Relaxed structures: Fm-3m LiCl(100) on Ibam Ba2ZnBi2(010)

4 cells of LiCl(100) on 1 of Ba2ZnBi2(010), with [01-1] along [001]; the film is strained by +1.6% and −1.3% in the plane and +0.1% along its normal. The learned potential PET-MAD placed the film on the substrate, for up to three pairs of terminations. DFT then relaxed up to 6 Å on each side of the interface, with the rest of the substrate held and the rest of the film rigid, and the same atoms of each slab alone.

The interface (16 Ba, 16 Bi, 32 Cl, 32 Li and 8 Zn atoms), relaxed in r2SCAN+rVV10:
104
Lattice="7.094 0 0 0 7.3039 0 0 0 60.48" pbc="T T F"
Ba 0.004 1.566 7.011
Ba 3.545 5.75 7.008
Bi 3.55 2.147 7.263
Bi 7.093 5.175 7.264
Zn 1.774 3.661 8.921
Zn 5.32 3.657 8.918
Bi 0.003 2.123 10.516
Bi 3.547 5.183 10.517
Ba 3.547 1.513 10.871
Ba 0 5.791 10.871
Ba 0 2.139 14.169
Ba 3.547 5.165 14.169
Bi 3.547 1.528 14.494
Bi 0 5.776 14.494
Zn 1.774 0 16.117
Zn 5.321 0 16.117
Bi 0 1.528 17.74
Bi 3.547 5.776 17.74
Ba 3.547 2.139 18.065
Ba 0 5.165 18.065
Ba 0 1.513 21.363
Ba 3.547 5.791 21.363
Bi 3.547 2.124 21.688
Bi 0 5.179 21.688
Zn 1.774 3.652 23.311
Zn 5.321 3.652 23.311
Bi 0 2.124 24.934
Bi 3.547 5.179 24.934
Ba 3.547 1.513 25.258
Ba 0 5.791 25.258
Ba 0.002 2.13 28.557
Ba 3.549 5.176 28.558
Bi 3.551 1.536 28.885
Bi 0.004 5.77 28.884
Zn 1.772 0.002 30.493
Zn 5.32 -0.001 30.493
Bi 0.01 1.539 32.061
Bi 3.556 5.768 32.061
Ba 3.537 2.126 32.439
Ba 7.084 5.179 32.438
Li 0.124 1.808 35.005
Li 3.671 5.508 35.005
Cl 5.191 3.4 35.224
Cl 1.643 3.919 35.231
Cl 2.099 0.226 35.606
Cl 5.645 7.095 35.607
Li 4.047 1.506 35.98
Li 0.5 5.816 35.98
Cl 0.202 1.865 38.139
Cl 3.75 5.457 38.139
Li 2.024 0.077 38.197
Cl 3.78 1.853 38.231
Li 1.974 3.655 38.164
Li 5.522 3.667 38.17
Cl 0.233 5.47 38.232
Li 5.571 7.245 38.197
Cl 1.998 0.009 40.723
Cl 5.545 0.009 40.723
Li 0.224 1.835 40.723
Li 3.771 1.835 40.723
Cl 1.998 3.661 40.723
Cl 5.545 3.661 40.723
Li 0.224 5.487 40.723
Li 3.771 5.487 40.723
Li 1.998 0.009 43.267
Li 5.545 0.009 43.267
Cl 0.224 1.835 43.267
Cl 3.771 1.835 43.267
Li 1.998 3.661 43.267
Li 5.545 3.661 43.267
Cl 0.224 5.487 43.267
Cl 3.771 5.487 43.267
Cl 1.998 0.009 45.81
Cl 5.545 0.009 45.81
Li 0.224 1.835 45.81
Li 3.771 1.835 45.81
Cl 1.998 3.661 45.81
Cl 5.545 3.661 45.81
Li 0.224 5.487 45.81
Li 3.771 5.487 45.81
Li 1.998 0.009 48.354
Li 5.545 0.009 48.354
Cl 0.224 1.835 48.354
Cl 3.771 1.835 48.354
Li 1.998 3.661 48.354
Li 5.545 3.661 48.354
Cl 0.224 5.487 48.354
Cl 3.771 5.487 48.354
Cl 1.998 0.006 50.869
Cl 5.545 0.006 50.869
Li 0.233 1.841 50.936
Li 3.78 1.841 50.936
Cl 1.998 3.659 50.869
Cl 5.545 3.659 50.869
Li 0.233 5.493 50.936
Li 3.78 5.493 50.936
Li 2 0.013 53.298
Li 5.547 0.013 53.298
Li 2 3.664 53.298
Li 5.547 3.664 53.298
Cl 0.227 1.833 53.473
Cl 3.774 1.833 53.473
Cl 0.227 5.485 53.473
Cl 3.774 5.485 53.473

The strained slab of Fm-3m LiCl(100) alone (32 Cl and 32 Li atoms), relaxed in r2SCAN+rVV10:
64
Lattice="7.094 0 0 0 7.3039 0 0 0 32" pbc="T T F"
Cl 2.016 0.003 7.066
Cl 5.561 0.007 7.067
Cl 2.028 3.654 7.067
Cl 5.576 3.658 7.067
Li 0.248 1.844 7.252
Li 3.8 1.83 7.251
Li 0.249 5.494 7.252
Li 3.792 5.486 7.252
Li 2.017 0.008 9.593
Li 5.568 0.004 9.595
Li 2.028 3.657 9.592
Li 5.573 3.659 9.593
Cl 0.25 1.833 9.669
Cl 3.795 1.834 9.668
Cl 0.247 5.484 9.67
Cl 3.798 5.485 9.668
Cl 2.021 0.009 12.184
Cl 5.568 0.009 12.184
Li 0.248 1.835 12.184
Li 3.795 1.835 12.184
Cl 2.021 3.661 12.184
Cl 5.568 3.661 12.184
Li 0.248 5.487 12.184
Li 3.795 5.487 12.184
Li 2.021 0.009 14.727
Li 5.568 0.009 14.727
Cl 0.248 1.835 14.727
Cl 3.795 1.835 14.727
Li 2.021 3.661 14.727
Li 5.568 3.661 14.727
Cl 0.248 5.487 14.727
Cl 3.795 5.487 14.727
Cl 2.021 0.009 17.271
Cl 5.568 0.009 17.271
Li 0.248 1.835 17.271
Li 3.795 1.835 17.271
Cl 2.021 3.661 17.271
Cl 5.568 3.661 17.271
Li 0.248 5.487 17.271
Li 3.795 5.487 17.271
Li 2.021 0.009 19.815
Li 5.568 0.009 19.815
Cl 0.248 1.835 19.815
Cl 3.795 1.835 19.815
Li 2.021 3.661 19.815
Li 5.568 3.661 19.815
Cl 0.248 5.487 19.815
Cl 3.795 5.487 19.815
Cl 2.021 0.006 22.33
Cl 5.568 0.006 22.33
Cl 2.021 3.658 22.33
Cl 5.568 3.658 22.33
Li 0.257 1.841 22.396
Li 3.804 1.841 22.396
Li 0.257 5.493 22.396
Li 3.804 5.493 22.396
Li 2.024 0.012 24.759
Li 5.571 0.012 24.759
Li 2.024 3.664 24.759
Li 5.571 3.664 24.759
Cl 0.25 1.832 24.934
Cl 3.797 1.832 24.934
Cl 0.25 5.484 24.934
Cl 3.797 5.484 24.934
